Relaxed crystal structures

BiSc(BO3)2 (R-3), relaxed in r2SCAN:
{"group": "R-3", "cell": {"a": 4.949, "c": 16.135}, "sites": [["Bi", "3a", 0, 0, 0], ["Sc", "3b", 0, 0, 0.5], ["B", "6c", 0, 0, 0.2438], ["O", "18f", 0.0339, 0.2936, 0.2448]]}

LaBi(BO3)2 (P1), relaxed in r2SCAN:
{"group": "P1", "cell": {"a": 6.523, "b": 5.101, "c": 4.091, "alpha": 89.46, "beta": 105.97, "gamma": 84.97}, "sites": [["La", "1a", 0.772, 0.25, 0.595], ["Bi", "1a", 0.2598, 0.8446, 0.406], ["B", "1a", 0.271, 0.3333, -0.051], ["B", "1a", 0.7718, 0.7484, 0.9983], ["O", "1a", 0.4019, 0.2633, 0.2673], ["O", "1a", 0.6335, 0.8061, 0.6766], ["O", "1a", 0.1653, 0.1379, 0.7554], ["O", "1a", 0.2262, 0.5917, 0.8407], ["O", "1a", 0.8784, 0.9514, 0.1659], ["O", "1a", 0.8141, 0.4947, 0.1186]]}

YBi(BO3)2 (R32), relaxed in r2SCAN:
{"group": "R32", "cell": {"a": 4.962, "c": 17.624}, "sites": [["Y", "3a", 0, 0, 0], ["Bi", "3b", 0, 0, 0.5], ["B", "6c", 0, 0, 0.2512], ["O", "18f", 0.0139, 0.2841, 0.7486]]}

Bi2Si2O7 (C2/m), relaxed in BEEF-vdW:
{"group": "C2/m", "cell": {"a": 7.163, "b": 9.488, "c": 4.776, "beta": 100.53}, "sites": [["Bi", "4g", 0, 0.3088, 0], ["Si", "4i", 0.215, 0, 0.4219], ["O", "2c", 0, 0, 0.5], ["O", "4i", 0.3695, 0, 0.7254], ["O", "8j", 0.2433, 0.1438, 0.2437]]}

CaBiO2Cl (P21/m), relaxed in r2SCAN:
{"group": "P2_1/m", "cell": {"a": 6.606, "b": 4.021, "c": 7.799, "beta": 106.96}, "sites": [["Ca", "2e", 0.1726, 0.25, 0.4149], ["Bi", "2e", 0.1797, 0.25, 0.9167], ["O", "2e", 0.018, 0.25, 0.6438], ["O", "2e", 0.976, 0.25, 0.1012], ["Cl", "2e", 0.5551, 0.25, 0.7051]]}
